Relaxed structures: Ti4ZnGa11

The amount of Nb in Ti4ZnGa11 was varied, by putting it in place of one Ti atom (site 3 of 4) in cells of 32 and 16 atoms. In each cell the atoms and the lattice relaxed.

Ti4ZnGa11 (P4mm), relaxed in HISS:
{"group": "P4mm", "cell": {"a": 3.822, "c": 16.57}, "sites": [["Ga", "1a", 0, 0, 0.7371], ["Ga", "1b", 0.5, 0.5, 0.2462], ["Ga", "1b", 0.5, 0.5, 0.9936], ["Ga", "2c", 0, 0.5, 0.1178], ["Ga", "2c", 0, 0.5, 0.3722], ["Ga", "2c", 0, 0.5, 0.6132], ["Ga", "2c", 0, 0.5, 0.8659], ["Ti", "1a", 0, 0, 0.2342], ["Ti", "1a", 0, 0, 0.9995], ["Ti", "1b", 0.5, 0.5, 0.4992], ["Ti", "1b", 0.5, 0.5, 0.7335], ["Zn", "1a", 0, 0, 0.4933]]}

Nb substituting for Ti (site 3 of 4) in Ti4ZnGa11 (P4mm), 12.5% Nb, relaxed in r2SCAN:
{"group": "I4mm", "cell": {"a": 5.423, "c": 33.399}, "sites": [["Ga", "2a", 0, 0, 0.1227], ["Ga", "2a", 0, 0, 0.4969], ["Ga", "2a", 0, 0, 0.6214], ["Ga", "2a", 0, 0, 0.9968], ["Ga", "4b", 0, 0.5, 0.3691], ["Ga", "8c", 0.2482, 0.2482, 0.8073], ["Ga", "8c", 0.2486, 0.2486, 0.6854], ["Ga", "8c", 0.2495, 0.2495, 0.0588], ["Ga", "8c", 0.2498, 0.2498, 0.433], ["Nb", "2a", 0, 0, 0.2494], ["Ti", "2a", 0, 0, 0.3668], ["Ti", "2a", 0, 0, 0.7496], ["Ti", "2a", 0, 0, 0.8669], ["Ti", "4b", 0, 0.5, 0.1178], ["Ti", "4b", 0, 0.5, 0.4993], ["Zn", "4b", 0, 0.5, 0.2469]]}

Nb substituting for Ti (site 3 of 4) in Ti4ZnGa11 (P4mm), 12.5% Nb, relaxed in PBEsol:
{"group": "I4mm", "cell": {"a": 5.395, "c": 33.259}, "sites": [["Ga", "2a", 0, 0, 0.1227], ["Ga", "2a", 0, 0, 0.4968], ["Ga", "2a", 0, 0, 0.6216], ["Ga", "2a", 0, 0, 0.9966], ["Ga", "4b", 0, 0.5, 0.3692], ["Ga", "8c", 0.2483, 0.2483, 0.8073], ["Ga", "8c", 0.2487, 0.2487, 0.6854], ["Ga", "8c", 0.2496, 0.2496, 0.0588], ["Ga", "8c", 0.2498, 0.2498, 0.433], ["Nb", "2a", 0, 0, 0.2494], ["Ti", "2a", 0, 0, 0.3669], ["Ti", "2a", 0, 0, 0.7495], ["Ti", "2a", 0, 0, 0.8669], ["Ti", "4b", 0, 0.5, 0.1178], ["Ti", "4b", 0, 0.5, 0.4993], ["Zn", "4b", 0, 0.5, 0.2469]]}

Nb substituting for Ti (site 3 of 4) in Ti4ZnGa11 (P4mm), 12.5% Nb, relaxed in HISS:
{"group": "I4mm", "cell": {"a": 5.405, "c": 33.237}, "sites": [["Ga", "2a", 0, 0, 0.1224], ["Ga", "2a", 0, 0, 0.4969], ["Ga", "2a", 0, 0, 0.6214], ["Ga", "2a", 0, 0, 0.9968], ["Ga", "4b", 0, 0.5, 0.3692], ["Ga", "8c", 0.2481, 0.2481, 0.8073], ["Ga", "8c", 0.2487, 0.2487, 0.6854], ["Ga", "8c", 0.2496, 0.2496, 0.0589], ["Ga", "8c", 0.2498, 0.2498, 0.433], ["Nb", "2a", 0, 0, 0.2496], ["Ti", "2a", 0, 0, 0.3668], ["Ti", "2a", 0, 0, 0.7498], ["Ti", "2a", 0, 0, 0.8669], ["Ti", "4b", 0, 0.5, 0.1176], ["Ti", "4b", 0, 0.5, 0.4995], ["Zn", "4b", 0, 0.5, 0.2467]]}

Nb substituting for Ti (site 3 of 4) in Ti4ZnGa11 (P4mm), 12.5% Nb, relaxed in HSE06:
{"group": "I4mm", "cell": {"a": 5.438, "c": 33.435}, "sites": [["Ga", "2a", 0, 0, 0.1225], ["Ga", "2a", 0, 0, 0.4968], ["Ga", "2a", 0, 0, 0.6215], ["Ga", "2a", 0, 0, 0.9967], ["Ga", "4b", 0, 0.5, 0.3692], ["Ga", "8c", 0.2482, 0.2482, 0.8073], ["Ga", "8c", 0.2488, 0.2488, 0.6855], ["Ga", "8c", 0.2496, 0.2496, 0.0589], ["Ga", "8c", 0.2498, 0.2498, 0.433], ["Nb", "2a", 0, 0, 0.2496], ["Ti", "2a", 0, 0, 0.3667], ["Ti", "2a", 0, 0, 0.7498], ["Ti", "2a", 0, 0, 0.8669], ["Ti", "4b", 0, 0.5, 0.1176], ["Ti", "4b", 0, 0.5, 0.4996], ["Zn", "4b", 0, 0.5, 0.2467]]}

Nb substituting for Ti (site 3 of 4) in Ti4ZnGa11 (P4mm), 25% Nb, relaxed in r2SCAN:
16
Lattice="3.8336 0 0 0 3.8336 0 0 0 16.7432" pbc="T T T"
Ga 1.917 0 1.969
Ga 0 1.917 1.969
Ti 0 0 3.96
Ga 1.917 1.917 4.045
Ga 1.917 0 6.18
Ga 0 1.917 6.18
Zn 0 0 8.25
Nb 1.917 1.917 8.351
Ga 1.917 0 10.314
Ga 0 1.917 10.314
Ti 1.917 1.917 12.306
Ga 0 0 12.37
Ga 1.917 0 14.511
Ga 0 1.917 14.511
Ga 1.917 1.917 16.647
Ti 0 0 16.715

Nb substituting for Ti (site 3 of 4) in Ti4ZnGa11 (P4mm), 25% Nb, relaxed in PBEsol:
16
Lattice="3.815 0 0 0 3.815 0 0 0 16.6573" pbc="T T T"
Ga 1.908 0 1.958
Ga 0 1.908 1.958
Ti 0 0 3.935
Ga 1.908 1.908 4.03
Ga 1.908 0 6.148
Ga 0 1.908 6.148
Zn 0 0 8.207
Nb 1.908 1.908 8.306
Ga 1.908 0 10.262
Ga 0 1.908 10.262
Ti 1.908 1.908 12.243
Ga 0 0 12.315
Ga 1.908 0 14.437
Ga 0 1.908 14.437
Ti 0 0 16.63
Ga 1.908 1.908 16.555

Nb substituting for Ti (site 3 of 4) in Ti4ZnGa11 (P4mm), 25% Nb, relaxed in HISS:
16
Lattice="3.8219 0 0 0 3.8219 0 0 0 16.6488" pbc="T T T"
Ga 1.911 0 1.958
Ga 0 1.911 1.958
Ti 0 0 3.933
Ga 1.911 1.911 4.019
Ga 1.911 0 6.143
Ga 0 1.911 6.143
Zn 0 0 8.203
Nb 1.911 1.911 8.31
Ga 1.911 0 10.258
Ga 0 1.911 10.258
Ti 1.911 1.911 12.231
Ga 0 0 12.303
Ga 1.911 0 14.429
Ga 0 1.911 14.429
Ti 0 0 16.627
Ga 1.911 1.911 16.553

Nb substituting for Ti (site 3 of 4) in Ti4ZnGa11 (P4mm), 25% Nb, relaxed in HSE06:
16
Lattice="3.8433 0 0 0 3.8433 0 0 0 16.7547" pbc="T T T"
Ga 1.922 0 1.972
Ga 0 1.922 1.972
Ti 0 0 3.96
Ga 1.922 1.922 4.05
Ga 1.922 0 6.185
Ga 0 1.922 6.185
Zn 0 0 8.255
Nb 1.922 1.922 8.361
Ga 1.922 0 10.319
Ga 0 1.922 10.319
Ti 1.922 1.922 12.309
Ga 0 0 12.379
Ga 1.922 0 14.52
Ga 0 1.922 14.52
Ti 0 0 16.732
Ga 1.922 1.922 16.657
